Relaxed structures: amorphous SiO2/HfO2 with an oxide layer of 75% Ba and 25% Zr

Each slab has the added oxide between SiO2 below and HfO2 above. Learned potentials melted, quenched and relaxed it. DFT then relaxed only its middle, for up to 12 steps.

A slab (Ba6Hf24O106Si24Zr2), relaxed in r2SCAN:
162
Lattice="10.5 0 0 0 10.5 0 0 0 30" pbc="T T F"
O 2.996 5.014 5.223
O 5.366 3.873 5.624
O 5.246 6.572 5.563
Si 4.455 5.193 5.926
O 0.257 4.085 6.187
O 7.318 8.254 6.158
Si 1.819 4.564 6.29
O 7.016 1.911 6.362
O 10.146 8.079 6.512
Si 5.887 7.631 6.648
O 3.101 0.407 6.744
O 2.465 3.141 6.811
Si 5.922 2.995 6.884
O 4.772 8.794 6.901
O 1.563 6.036 6.954
Si 8.675 8.676 6.996
O 8.685 10.321 7.045
O 2.119 8.527 7.33
Si 8.118 1.306 7.396
Si 0.922 7.451 7.393
Si 3.167 1.871 7.492
O 9.255 2.443 7.507
Si 3.418 9.474 7.477
O 4.739 2.2 7.64
Si 10.026 3.853 7.64
O 4.248 5.209 7.583
O 6.521 4.073 7.974
O 9.201 5.213 8.041
O 6.17 6.789 8.021
O 8.483 7.932 8.421
Si 5.619 5.339 8.494
O 7.323 1.287 8.811
O 0.644 3.569 8.794
O 2.486 1.594 8.947
Si 9.276 6.598 8.94
O 0.328 7.123 8.886
O 3.622 9.763 9.079
Si 3.391 0.622 9.984
O 5.011 5.342 9.991
Si 1.522 3.882 10.144
O 4.939 1.127 10.216
O 2.115 5.476 10.166
Si 6.536 1.328 10.266
O 3.136 3.407 10.466
O 8.983 6.323 10.472
Si 3.592 4.955 10.71
O 6.849 2.75 10.987
O 7.155 0.124 11.194
O 2.604 0.242 11.303
O 0.631 3.363 11.337
O 7.126 7.965 11.418
Si 7.987 6.627 11.706
Ba 0.071 0.901 11.79
O 7.146 5.279 11.778
O 3.694 5.45 12.245
Si 7.006 3.735 12.291
Si 7.18 9.391 12.266
Ba 3.696 8.627 12.65
O 8.718 9.453 12.871
O 8.939 6.873 13.03
O 8.195 3.335 13.246
O 5.593 3.803 13.151
O 6.071 9.294 13.405
Ba 0.039 4.53 13.505
Si 4.625 5.091 13.587
O 5.423 6.487 13.789
Si 9.214 8.269 13.923
O 0.209 1.892 13.983
O 0.271 8.525 14.219
O 2.881 10.016 14.505
O 3.745 4.562 14.796
O 8.265 8.209 15.213
Ba 3.488 1.977 15.347
Hf 6.148 7.642 15.336
Si 10.289 1.608 15.514
Hf 1.405 9.532 15.61
O 9.017 0.629 15.784
Ba 7.281 3.364 15.758
O 0.845 5.311 15.772
O 4.314 7.906 16.022
O 1.15 0.936 16.137
O 9.967 3.072 16.176
O 6.469 6.023 16.369
O 6.376 9.269 16.745
Si 10.352 4.588 16.808
O 8.873 5.244 16.834
O 5.49 2.081 16.89
Ba 3.036 5.711 17.147
Zr 8.389 9.583 17.128
O 10.45 9.259 17.238
O 2.338 8.864 17.299
Zr 4.54 8.947 17.776
O 0.69 4.391 18.173
Hf 7.416 5.912 18.196
O 8.479 7.701 18.426
Si 1.087 9.214 18.422
O 5.76 7.4 18.514
O 8.345 0.24 18.658
O 3.76 3.635 18.658
O 4.362 0.314 18.792
Hf 5.271 2.328 18.805
O 6.403 4.135 18.88
O 1.582 0.077 19.086
O 8.826 4.548 19.255
O 3.545 7.881 19.36
O 0.697 7.955 19.387
Hf 0.194 4.23 20.124
O 6.853 1.977 20.271
O 1.831 5.519 20.41
O 7.208 6.272 20.412
Hf 8.876 7.66 20.425
Hf 3.023 0.317 20.542
O 1.641 2.867 20.507
Hf 5.507 7.591 20.482
Hf 7.985 0.26 20.593
Hf 7.653 3.838 20.616
Hf 3.223 4.018 20.559
O 7.101 8.982 20.562
Hf 2.199 7.555 20.771
O 4.27 2.255 20.952
O 9.388 2.706 20.981
O 4.436 5.916 21.082
O 9.867 5.985 21.098
O 4.538 9.388 21.118
O 9.545 9.481 21.052
O 1.903 9.401 21.314
O 3.141 0.656 22.696
O 8.392 0.656 22.685
O 3.143 4.134 22.694
O 8.393 4.133 22.686
O 3.155 7.644 22.691
O 8.406 7.644 22.681
O 0.422 0.646 22.892
O 5.67 0.646 22.891
O 0.423 4.139 22.892
O 5.671 4.139 22.89
O 0.433 7.643 22.882
O 5.681 7.643 22.879
Hf 4.554 2.393 23.182
Hf 9.806 2.392 23.175
Hf 4.566 5.892 23.173
Hf 9.819 5.891 23.168
Hf 4.566 9.394 23.175
Hf 9.819 9.393 23.167
Hf 1.896 0.644 24.282
Hf 7.149 0.645 24.274
Hf 1.898 4.139 24.282
Hf 7.149 4.139 24.274
Hf 1.904 7.641 24.275
Hf 7.156 7.642 24.267
O 3.2 5.892 24.645
O 8.451 5.891 24.637
O 3.2 9.395 24.647
O 8.451 9.396 24.636
O 0.748 2.392 24.705
O 3.192 2.395 24.663
O 6.001 2.394 24.703
O 8.443 2.394 24.654
O 0.759 5.895 24.699
O 6.011 5.897 24.695
O 0.758 9.389 24.698
O 6.012 9.39 24.697

A slab (Ba6Hf24O106Si24Zr2), relaxed in r2SCAN:
162
Lattice="10.5 0 0 0 10.5 0 0 0 30" pbc="T T F"
O 10.183 8.895 5.307
O 0.717 1.18 5.531
O 9.416 6.224 5.579
O 10.373 3.712 5.656
O 7.665 4.291 5.928
O 4.187 0.811 6.025
Si 0.645 10.102 6.003
O 5.076 3.48 6.07
Si 9.2 7.764 6.073
O 7.568 8.087 6.127
O 2.51 2.918 6.207
Si 9.216 4.729 6.232
O 2.205 9.547 6.158
Si 0.905 2.618 6.333
O 4.89 8.663 6.48
Si 3.995 2.358 6.599
O 5.842 6.102 6.638
Si 6.223 4.49 6.676
Si 3.746 9.859 6.699
Si 6.169 7.696 6.936
O 10.27 10.38 7.336
O 9.73 7.758 7.608
O 9.373 4.705 7.862
O 0.59 2.769 7.953
O 4.166 2.169 8.22
O 6.368 3.982 8.204
Si 9.988 9.17 8.35
O 3.679 10.112 8.319
O 6.127 0.39 8.501
O 6.428 7.874 8.56
Si 10.389 3.931 8.875
Si 4.596 0.791 8.982
O 0.977 9.071 8.97
O 8.571 9.499 9.027
O 1.107 4.902 9.335
O 2.714 7.087 9.346
Si 7.444 0.15 9.429
O 8.412 1.452 9.353
Si 6.426 4.326 9.745
O 7.188 5.729 9.902
Si 6.551 7.214 10.12
Si 1.867 8.294 10.058
O 9.717 3.511 10.237
O 4.889 4.372 10.219
Si 1.838 5.981 10.223
O 4.464 1.023 10.541
Si 8.572 2.453 10.601
O 7.183 3.27 10.724
O 5.09 6.865 10.925
O 0.869 7.186 10.851
O 6.862 0.106 10.97
O 2.583 9.225 11.133
O 7.405 7.981 11.202
O 2.802 5.395 11.383
Si 4.447 5.411 11.371
Si 5.504 0.687 11.762
O 9.097 1.681 11.905
Ba 9.498 9.245 12.122
O 4.696 9.982 12.545
O 5.786 1.907 12.702
Si 3.111 9.529 12.67
O 4.914 4.882 12.803
O 2.069 0.157 13.195
O 0.251 3.479 13.228
Si 9.626 2.36 13.351
Ba 6.073 7.688 13.71
O 3.131 8.287 13.677
Hf 6.317 3.589 13.851
O 10.234 1.006 14.05
O 8.279 2.957 14.005
O 8.14 9.117 14.127
Ba 2.727 4.039 14.22
O 0.187 7.923 14.168
Ba 9.483 5.477 14.286
O 6.968 5.36 14.475
Si 1.275 0.696 14.564
O 2.114 1.862 15.204
O 5.29 3.161 15.374
Hf 1.877 8.045 15.381
Zr 9.402 8.966 15.614
O 0.999 9.992 15.6
O 2.508 6.199 15.723
O 8.333 7.225 16.2
O 3.404 8.795 16.672
O 0.149 5.049 16.822
O 0.368 7.796 16.861
O 8.678 10.116 17.086
Ba 3.768 1.493 17.151
Ba 5.923 4.954 17.186
O 3.279 4.014 17.264
Hf 1.992 5.363 17.527
Zr 9.45 6.506 17.6
Si 3.624 8.322 18.187
Si 7.992 0.211 18.398
O 6.38 10.452 18.431
O 8.314 5.009 18.502
O 2.479 7.19 18.607
O 4.999 7.509 18.555
O 8.337 1.774 18.701
O 3.561 9.633 19.203
O 1.875 1.756 19.414
O 5.047 1.999 19.519
O 1.516 5.015 19.55
O 9.016 7.288 19.468
O 5.415 5.051 19.807
O 8.664 10.076 19.811
Hf 5.38 0.092 20.177
Hf 8.693 5.068 20.413
O 1.012 8.764 20.352
Hf 1.824 0.048 20.492
Hf 5.329 6.902 20.471
Hf 8.731 1.864 20.642
Hf 1.598 3.274 20.636
O 10.009 3.499 20.615
Hf 1.623 6.912 20.56
O 6.381 8.756 20.64
Hf 5.304 3.353 20.87
O 7.426 3.558 20.887
Hf 8.344 8.399 20.873
O 0.093 0.946 21.246
O 3.397 3.707 21.25
O 7.232 6.401 21.232
O 3.497 6.623 21.219
O 3.581 0.504 21.303
O 6.904 0.957 21.259
O 10.392 6.144 21.289
O 1.75 2.291 22.858
O 5.249 2.288 22.858
O 8.755 2.293 22.86
O 1.748 7.54 22.856
O 5.253 7.537 22.854
O 8.76 7.543 22.857
O 1.746 5.013 23.055
O 5.248 5.011 23.051
O 8.75 5.013 23.051
O 1.751 10.263 23.058
O 5.25 10.261 23.052
O 8.752 10.263 23.056
Hf 0.001 0.878 23.344
Hf 3.499 0.877 23.343
Hf 6.999 0.875 23.343
Hf 3.497 6.125 23.337
Hf 6.998 6.125 23.339
Hf 10.499 6.13 23.34
Hf 1.746 3.54 24.443
Hf 5.246 3.539 24.443
Hf 8.749 3.542 24.444
Hf 1.75 8.789 24.443
Hf 5.25 8.787 24.441
Hf 8.752 8.791 24.445
O -0.001 2.249 24.816
O 3.498 2.244 24.816
O 6.995 2.244 24.814
O -0.001 7.497 24.817
O 3.501 7.492 24.81
O 7 7.494 24.81
O 3.498 4.685 24.864
O 6.998 4.686 24.866
O 10.495 4.691 24.87
O 0.002 9.939 24.873
O 3.502 9.934 24.868
O 6.998 9.935 24.869

A slab (Ba6Hf24O106Si24Zr2), relaxed in r2SCAN:
162
Lattice="10.5 0 0 0 10.5 0 0 0 30" pbc="T T F"
O 1.71 0.561 5.395
O 2.025 3.406 5.523
O 8.828 3.955 5.834
O 2.77 6.049 5.785
O 9.518 6.581 5.775
O 4.935 7.755 5.898
O 2.35 8.626 5.903
O 10.242 9.147 5.869
Si 1.447 2 6.116
O 10.325 1.927 6.239
Si 1.227 9.735 6.238
O 7.623 1.511 6.344
Si 3.375 7.465 6.354
O 7.717 8.217 6.45
Si 2.111 4.739 6.499
Si 8.882 2.516 6.611
Si 9.522 5.212 6.618
Si 9.323 7.994 6.557
Si 6.15 8.318 6.87
O 0.576 4.932 6.997
O 5.924 9.937 6.962
Si 6.875 0.625 7.51
O 2.175 1.933 7.573
O 3.033 4.495 7.794
O 1.116 10.161 7.828
O 8.635 5.38 7.985
O 3.365 7.484 7.979
O 9.944 7.774 8.063
O 8.842 2.826 8.209
O 5.944 7.46 8.25
O 8.086 10.448 8.355
O 5.98 1.523 8.502
Si 1.67 0.915 8.726
Si 8.258 4.146 8.96
Si 4.543 7.228 9.068
O 6.67 3.954 9.184
Si 3.374 4.442 9.363
Si 5.786 2.66 9.619
O 4.258 3.132 9.642
O 2.84 0.341 9.684
O 0.811 1.871 9.711
O 4.235 5.773 9.734
Si 10.175 8.062 9.657
Si 8.508 10.493 9.925
O 9.856 9.622 9.982
O 1.209 7.872 10.216
O 4.57 8.339 10.211
O 2.053 4.196 10.31
O 8.894 4.107 10.437
O 8.829 1.428 10.595
O 9.239 7.191 10.683
O 7.297 9.764 10.72
Si 1.395 2.831 10.901
O 6.152 2.064 11.06
Si 2.755 0.417 11.307
Si 9.111 2.816 11.406
O 2.507 1.966 11.747
Si 1.542 8.334 11.766
Si 4.394 8.711 11.764
O 1.546 9.974 11.836
O 0.148 3.037 11.899
O 4.128 10.321 11.902
O 3.053 7.916 12.235
Si 9.307 7.286 12.345
Si 7.121 9.45 12.304
O 5.807 8.479 12.517
Si 6.638 1.976 12.616
O 8.114 2.757 12.671
O 0.371 7.742 12.701
O 8.441 8.657 12.797
O 6.958 0.395 13.037
O 8.864 6.055 13.207
O 5.714 2.701 13.648
Ba 6.281 5.501 14.332
O 3.59 5.671 14.39
Ba 3.199 3.075 14.579
O 0.734 2.708 15.347
Ba 10.422 5.051 15.387
O 6.952 7.58 15.389
Ba 9.19 8.764 15.636
Ba 7.345 2.183 15.998
Hf 3.151 6.604 16.039
O 1.286 7.533 16.01
O 4.956 2.887 16.403
O 4.039 8.453 16.477
O 9.345 0.651 16.62
O 8.238 4.559 16.61
O 1.882 0.137 16.773
O 4.998 5.938 16.847
O 2.487 4.819 16.894
Zr 0.587 1.681 17.016
Zr 5.973 7.907 17.032
O 7.312 9.438 17.382
Hf 1.708 8.848 17.608
Hf 4.457 4.191 17.779
Ba 4.484 0.407 18.042
O 0.267 3.495 18.137
O 3.084 2.479 18.339
O 2.57 6.975 18.273
O 7.127 6.788 18.415
O 10.346 8.805 18.373
O 7.056 1.356 18.504
Hf 8.187 5.089 18.495
O 10.074 6.089 18.618
Hf 8.576 0.006 18.676
O 6.261 4.046 18.824
Hf 1.464 5.132 18.788
O 10.297 1.037 18.882
O 5.212 8.563 19.151
O 2.653 9.33 19.335
O 3.444 4.747 19.514
O 8.567 3.737 19.941
Hf 3.371 7.633 20.037
Hf 10.004 7.609 20.049
Hf 6.845 2.529 20.118
O 8.358 9.002 20.059
Hf 10.287 2.566 20.155
Hf 6.708 7.721 20.191
Hf 3.008 2.842 20.289
O 1.239 4.014 20.445
O 4.925 1.815 20.514
O 1.409 6.801 20.54
O 8.418 6.479 20.641
O 8.459 1.283 20.654
O 1.542 1.5 20.712
O 5.053 6.631 20.741
O 3.217 2.565 22.305
O 6.718 2.573 22.31
O 10.211 2.569 22.299
O 3.226 7.814 22.3
O 6.732 7.821 22.304
O 10.216 7.815 22.295
O 3.224 0.039 22.492
O 6.722 0.043 22.499
O 10.219 0.042 22.489
O 3.222 5.287 22.5
O 6.721 5.293 22.507
O 10.221 5.287 22.496
Hf 1.47 1.154 22.778
Hf 4.972 1.157 22.79
Hf 8.47 1.161 22.784
Hf 1.471 6.4 22.782
Hf 4.972 6.405 22.789
Hf 8.474 6.408 22.786
Hf 3.218 3.816 23.892
Hf 6.719 3.823 23.896
Hf 10.218 3.817 23.888
Hf 3.224 9.068 23.883
Hf 6.727 9.07 23.888
Hf 10.222 9.069 23.878
O 1.472 7.772 24.248
O 1.463 2.52 24.253
O 4.965 2.523 24.266
O 8.47 2.527 24.262
O 1.469 4.963 24.316
O 4.966 4.966 24.32
O 8.472 4.971 24.317
O 4.977 7.773 24.259
O 8.482 7.777 24.261
O 1.473 10.214 24.303
O 4.972 10.214 24.312
O 8.475 10.22 24.31

A slab (Ba6Hf24O106Si24Zr2), relaxed in r2SCAN:
162
Lattice="10.5 0 0 0 10.5 0 0 0 30" pbc="T T F"
O 8.546 9.016 5.425
O 9.991 1.163 5.622
O 8.214 6.169 5.655
O 1.482 3.083 6.051
O 9.409 3.753 6.068
Si 7.879 7.685 6.189
Si 9.007 10.452 6.177
O 6.736 4.058 6.251
O 2.165 5.665 6.334
O 6.249 7.796 6.344
O 7.59 0.715 6.394
Si 10.462 2.546 6.411
Si 8.198 4.75 6.498
O 3.49 7.952 6.638
O 4.088 3.887 6.671
Si 2.477 4.132 6.819
O 5.176 10.099 6.86
Si 4.969 8.501 7.082
Si 2.273 7.023 7.232
Si 5.566 3.624 7.299
O 0.841 7.789 7.281
Si 6.334 0.602 7.412
O 9.816 9.944 7.502
O 5.664 2.043 7.612
O 8.616 7.689 7.626
O 10.492 2.224 7.994
Si 10.016 8.405 8.003
O 8.33 4.993 8.115
O 2.137 4.033 8.403
O 5.89 4.426 8.698
O 4.992 8.235 8.671
O 6.987 0.029 8.777
O 2.608 6.528 8.757
Si 7.31 4.896 9.379
Si 0.018 1.671 9.498
O 0.108 8.655 9.487
Si 2.134 5.169 9.565
O 2.769 9.14 9.609
O 9.323 0.651 9.671
O 1.279 0.69 9.86
Si 7.911 0.064 10.077
O 0.607 5.346 10.142
Si 4.254 8.659 10.065
Si 1.312 9.556 10.118
O 7.648 6.271 10.197
O 7.976 8.997 10.39
O 7.24 3.641 10.495
O 10.41 2.856 10.599
O 2.997 4.599 10.815
O 5.027 9.852 10.828
O 4.144 7.453 11.119
Si 8.179 7.588 11.096
O 7.575 1.089 11.276
Si 10.48 4.361 11.296
Si 6.712 2.441 11.552
O 9.672 7.585 11.732
O 1.166 9.322 11.709
O 5.271 1.713 11.785
O 9.158 4.874 12
O 5.333 5.427 12.245
Si 5.064 0.111 12.299
O 7.191 7.437 12.328
O 1.061 4.158 12.492
Si 2.68 4.5 12.463
Si 4.335 6.669 12.524
Zr 7.244 5.191 12.736
Si 0.002 8.645 12.666
Ba 1.667 1.384 12.897
O 7.092 3.146 12.954
O 2.903 6.031 12.974
O 3.713 0 13.137
O 6.278 9.973 13.215
O 9.671 9.897 13.305
O 3.311 3.408 13.409
O 4.784 7.557 13.807
O 0.644 7.971 13.979
Hf 6.717 8.142 14.216
O 7.177 6.064 14.418
Ba 7.75 1.268 14.603
O 1.211 0.364 15.214
O 8.456 8.264 15.339
Hf 10.36 9.441 15.343
Ba 3.33 9.142 15.423
Ba 9.698 5.856 15.809
Ba 4.258 4.249 15.925
O 6.054 9.039 15.974
O 8.919 3.25 16.108
O 6.34 2.628 16.166
O 1.509 5.059 16.613
O 9.08 10.406 16.577
O 0.761 8.327 16.731
Si 7.496 3.507 16.858
O 7.099 5.099 16.882
Ba 0.652 2.12 17.229
Zr 7.658 9.007 17.151
O 8.211 7.366 18.22
O 2.301 10.285 18.26
O 5.06 4.116 18.384
O 2.798 7.055 18.434
O 7.681 3.318 18.514
O 2.579 3.481 18.504
Hf 1.564 5.226 18.544
O 5.516 7.145 18.591
Hf 1.36 8.477 18.623
O 7.496 10.468 18.654
O 10.3 4.297 18.835
Hf 6.467 5.464 18.819
O 0.324 6.779 19.356
O 10.136 9.152 19.53
O 10.107 1.772 19.647
O 4.825 1.495 19.732
Hf 3.181 0.191 19.986
Hf 8.993 3.465 19.953
Hf 3.917 3.608 19.96
Hf 4.105 7.106 20.017
Hf 9.056 7.322 20.004
O 4.816 9.26 20.006
Hf 6.183 0.148 20.137
Hf 9.099 0.203 20.077
O 8.046 5.456 20.359
O 2.649 5.327 20.453
O 5.188 5.409 20.488
O 2.36 8.833 20.533
O 7.639 1.682 20.645
O 2.473 1.915 20.628
O 7.743 8.977 20.649
O 3.757 0.125 22.186
O 9.009 0.127 22.195
O 3.755 3.629 22.188
O 9.006 3.63 22.195
O 3.757 7.128 22.186
O 9.008 7.126 22.193
O 1.229 0.132 22.386
O 6.481 0.134 22.385
O 1.227 3.632 22.383
O 6.48 3.633 22.386
O 1.23 7.131 22.385
O 6.482 7.133 22.387
Hf 2.343 1.883 22.67
Hf 7.595 1.883 22.677
Hf 2.344 5.382 22.671
Hf 7.596 5.383 22.68
Hf 2.345 8.882 22.671
Hf 7.597 8.883 22.678
Hf 5.008 0.131 23.771
Hf 10.261 0.131 23.778
Hf 5.008 3.632 23.772
Hf 10.261 3.631 23.777
Hf 5.008 7.132 23.773
Hf 10.261 7.131 23.777
O 3.713 1.88 24.141
O 3.715 5.383 24.142
O 3.715 8.88 24.144
O 0.906 1.883 24.199
O 6.154 1.882 24.199
O 8.965 1.883 24.151
O 0.908 5.381 24.197
O 6.155 5.381 24.2
O 8.966 5.383 24.153
O 0.907 8.883 24.198
O 6.155 8.884 24.199
O 8.967 8.879 24.152

A slab (Ba6Hf24O106Si24Zr2), relaxed in r2SCAN:
162
Lattice="10.5 0 0 0 10.5 0 0 0 30" pbc="T T F"
O 1.194 2.421 5.39
O 9.444 0.815 5.749
O 3.773 2.955 5.815
O 1.853 4.984 5.772
O 1.628 7.661 5.867
O 5.391 8.342 6.024
O 7.312 9.922 6.048
Si 2.246 3.444 6.107
O 3.962 6.274 6.094
O 5.031 0.62 6.164
Si 0.433 1.247 6.211
O 1.341 10.381 6.168
O 9.752 8.802 6.338
Si 2.404 6.354 6.462
O 6.418 5.698 6.595
Si 0.856 8.887 6.606
Si 5.823 9.786 6.637
Si 8.786 10.09 6.601
Si 4.861 2.137 6.722
O 6.269 3.005 6.734
Si 5.295 6.881 6.737
Si 6.443 4.4 7.587
O 0.125 1.775 7.715
O 2.088 3.343 7.706
O 2.34 6.485 8.091
O 1.108 8.76 8.203
O 8.699 10.322 8.216
O 4.353 1.982 8.273
O 5.27 7.155 8.339
O 5.719 9.681 8.266
O 5.158 4.375 8.582
O 7.704 4.504 8.618
Si 0.986 2.712 8.695
Si 1.553 7.498 9.105
Si 5.941 8.342 9.195
O 0.121 3.906 9.342
Si 4.777 3.046 9.413
O 7.554 8.238 9.372
Si 8.929 3.961 9.577
Si 8.361 9.637 9.633
O 0.334 6.567 9.669
O 1.622 2.086 10.049
O 8.638 2.425 9.96
O 6.047 2.412 10.107
O 7.419 0.176 10.444
O 3.738 3.499 10.54
O 2.335 7.848 10.507
O 9.65 9.366 10.544
O 5.312 8.643 10.646
Si 7.349 1.756 10.741
O 9.143 4.926 10.861
Si 0.188 5.536 10.919
Si 2.307 3.1 11.157
O 1.444 4.508 11.291
Si 2.24 8.348 12.077
Si 5.114 9.342 12.114
O 7.474 2.252 12.242
Si 9.794 9.411 12.181
O 0.16 6.357 12.295
O 3.479 9.368 12.278
O 0.911 9.201 12.354
O 5.549 0.334 12.524
O 2.371 2.506 12.617
O 8.928 8.166 12.816
O 9.393 0.233 12.929
Ba 10.162 2.53 12.965
O 5.773 8.333 13.215
Si 9.578 6.806 13.427
O 2.367 7.304 13.359
O 8.599 5.629 13.838
Hf 6.764 1.393 13.926
Ba 3.199 4.667 14.111
Ba 2.94 0.622 14.486
O 7.297 10.095 14.62
O 8.133 2.628 14.738
O 10.484 7.289 14.7
Si 6.228 8.866 14.698
Si 1.614 7.566 14.875
O 5.274 2.181 14.991
O 0.311 4.131 15.071
O 0.616 1.412 15.436
Hf 8.876 4.333 15.399
O 1.729 9.055 15.383
O 4.896 9.51 15.412
O 6.817 7.709 15.633
O 2.187 6.348 15.791
Ba 9.697 9.918 15.901
O 5.135 4.87 16.137
O 2.86 3.119 16.223
Zr 0.879 2.838 16.716
Hf 4.796 2.898 16.796
O 7.94 5.391 16.805
Hf 6.088 6.373 16.992
O 9.372 3.299 17.171
O 4.272 7.36 17.215
Hf 4.982 9.609 17.41
O 4.246 1.001 17.558
O 6.762 10.447 17.557
Zr 2.753 6.103 17.768
O 6.497 2.582 18.022
O 1.194 4.753 18.275
O 1.495 7.672 18.284
O 0.834 1.544 18.398
Hf 7.969 3.974 18.442
O 6.205 8.104 18.531
O 3.837 4.373 18.639
O 6.393 5.291 18.724
Hf 7.187 0.885 19.215
O 3.694 9.395 19.331
O 8.907 10.348 19.381
O 9.069 5.228 19.589
O 8.606 2.366 19.675
Hf 10.292 1.208 20.001
Ba 3.372 1.544 19.987
O 3.595 6.823 19.955
Ba 8.644 7.797 20.029
Hf 2.043 8.291 19.989
Hf 0.38 4.827 20.052
Hf 5.048 4.915 20.141
Hf 5.178 8.264 20.188
O 1.073 10.067 20.617
O 6.18 10.113 20.554
O 0.885 2.982 20.704
O 5.815 3.186 20.654
O 0.886 6.671 20.704
O 6.174 6.614 20.799
O 4.796 1.348 22.333
O 10.046 1.349 22.332
O 4.795 4.851 22.332
O 10.045 4.851 22.331
O 4.795 8.349 22.331
O 10.046 8.352 22.33
O 2.074 1.342 22.528
O 7.324 1.344 22.529
O 2.074 4.841 22.527
O 7.324 4.842 22.53
O 2.074 8.342 22.527
O 7.324 8.342 22.527
Hf 0.961 3.092 22.816
Hf 6.211 3.094 22.817
Hf 0.961 6.593 22.814
Hf 6.211 6.593 22.816
Hf 0.96 10.092 22.817
Hf 6.211 10.092 22.815
Hf 3.547 1.341 23.918
Hf 8.798 1.343 23.918
Hf 3.546 4.842 23.917
Hf 8.797 4.843 23.916
Hf 3.547 8.341 23.916
Hf 8.797 8.342 23.916
O 2.401 3.091 24.342
O 4.842 3.096 24.289
O 7.652 3.092 24.345
O 10.092 3.098 24.286
O 2.401 6.591 24.34
O 4.842 6.597 24.289
O 7.652 6.592 24.341
O 10.093 6.597 24.287
O 2.402 10.091 24.342
O 4.842 10.094 24.288
O 7.652 10.092 24.34
O 10.092 10.097 24.29

A slab (Ba6Hf24O106Si24Zr2), relaxed in r2SCAN:
162
Lattice="10.5 0 0 0 10.5 0 0 0 30" pbc="T T F"
O 4.05 3.231 5.435
O 6.595 4.036 5.508
O 1.349 4.02 5.688
O 7.47 6.649 5.699
O 6.12 1.372 5.845
O 3.249 5.728 5.918
O 5.039 7.69 5.854
Si 5.555 2.891 6.02
O 9.084 4.483 6.107
O 6.96 9.418 6.055
Si 2.902 4.169 6.168
Si 7.578 5.099 6.272
Si 6.583 7.89 6.335
O 8.576 0.774 6.527
Si 0.034 3.964 6.672
Si 3.808 7.034 6.682
Si 7.029 0.372 6.781
O 2.605 8.134 6.792
O 0.534 10.145 7.024
O 0.008 2.388 7.06
Si 9.966 0.881 7.337
O 5.448 2.96 7.626
Si 1.488 8.949 7.678
O 2.979 3.756 7.759
O 6.995 5.216 7.808
O 0.316 5.029 7.864
O 6.71 7.757 7.959
O 4.504 6.445 8.056
O 0.514 7.755 8.234
O 6.599 0.377 8.405
Si 6.077 6.374 8.526
Si 4.164 3.02 8.583
O 2.411 9.719 8.764
O 9.461 0.794 8.866
Si 0.559 6.25 8.875
O 3.743 1.508 8.992
Si 7.947 0.109 9.382
O 2.046 5.917 9.58
O 7.801 8.995 9.618
Si 2.747 0.471 9.716
O 4.816 3.564 10.028
O 6.529 6.595 10.084
O 1.341 1.041 10.326
O 0.001 6.723 10.372
Si 6.845 8.1 10.661
O 7.752 0.546 10.932
O 7.449 3.426 10.942
O 3.645 10.359 10.87
Si 1.576 6.657 10.987
O 2.646 7.877 11.205
O 5.353 8.519 11.222
Si 5.819 3.464 11.419
Si 3.822 8.954 11.608
Si 0.455 0.985 11.708
O 9.942 2.252 11.668
O 7.851 8.365 11.94
Si 8.746 3.358 11.953
O 9.448 4.813 12.033
Si 8.334 9.969 12.035
O 9.98 10.152 11.957
O 5.452 4.73 12.345
O 5.638 2.169 12.432
O 1.396 5.894 12.394
O 1.635 0.922 12.855
O 3.564 9.384 13.145
Si 0.02 5.306 13.213
O 8.104 3.124 13.43
O 7.712 10.354 13.447
Ba 3.096 3.787 13.542
Si 2.478 10.393 13.873
O 0.61 4.063 14.008
Zr 6.938 1.657 14.087
Ba 7.092 5.621 14.083
O 9.747 6.381 14.132
O 1.406 9.515 14.679
Ba 9.509 8.948 14.964
O 3.24 0.68 15.062
O 8.391 1.247 15.58
O 6.012 2.238 15.705
O 2.968 4.872 15.779
O 7.803 4.393 16.3
Ba 0.104 4.64 16.535
O 3.362 8.185 16.55
Zr 2.299 9.851 16.645
O 5.508 6.31 16.77
Hf 7.701 2.251 17.103
Ba 3.915 2.421 17.083
Hf 3.376 6.191 17.171
O 0.552 8.996 17.169
O 1.475 1.235 17.387
O 8.464 8.541 17.396
Hf 6.933 5.374 17.779
Ba 5.812 8.996 17.784
O 1.425 6.374 17.94
O 9.346 2.828 18.166
Si 9.795 8.975 18.163
O 3.58 10.392 18.268
O 7.226 0.788 18.429
O 6.39 3.584 18.427
O 3.455 4.451 18.456
O 8.753 5.569 18.64
O 9.795 10.432 18.92
Hf 0.49 1.689 19.028
O 3.515 7.146 19.16
O 0.881 3.676 19.39
O 6.487 6.922 19.374
O 10.085 7.976 19.421
Hf 1.413 6.999 19.785
O 4.375 2.241 20.03
Hf 8.221 0.413 20.189
Hf 2.831 3.744 20.153
Hf 9.415 4.044 20.15
Hf 8.456 6.98 20.228
Hf 3.447 10.424 20.253
Hf 5.885 3.459 20.364
O 1.996 1.626 20.532
O 9.598 1.934 20.543
O 4.93 9.138 20.49
Hf 4.799 7.087 20.574
O 4.771 5.045 20.726
O 10.185 5.791 20.666
O 2.079 8.929 20.664
O 7.78 8.945 20.69
O 7.542 5.041 20.803
O 7.066 1.924 20.875
O 2.188 5.496 20.87
O 3.429 0.129 22.423
O 8.678 0.13 22.416
O 3.427 3.625 22.424
O 8.676 3.627 22.419
O 3.424 7.123 22.417
O 8.674 7.125 22.412
O 0.899 0.128 22.617
O 6.146 0.124 22.614
O 0.896 3.626 22.618
O 6.146 3.624 22.616
O 0.893 7.126 22.607
O 6.144 7.125 22.606
Hf 2.013 1.878 22.908
Hf 7.262 1.875 22.901
Hf 2.01 5.378 22.901
Hf 7.26 5.375 22.895
Hf 2.01 8.875 22.899
Hf 7.26 8.875 22.893
Hf 4.675 0.122 24.008
Hf 9.924 0.125 24.004
Hf 4.674 3.624 24.009
Hf 9.921 3.626 24.007
Hf 4.673 7.123 24.001
Hf 9.921 7.125 23.999
O 0.567 1.876 24.431
O 3.376 1.878 24.387
O 5.819 1.872 24.427
O 8.625 1.878 24.378
O 0.566 5.378 24.425
O 3.374 5.378 24.379
O 5.818 5.376 24.423
O 8.623 5.381 24.374
O 0.568 8.873 24.424
O 3.376 8.874 24.374
O 5.82 8.871 24.424
O 8.625 8.877 24.369
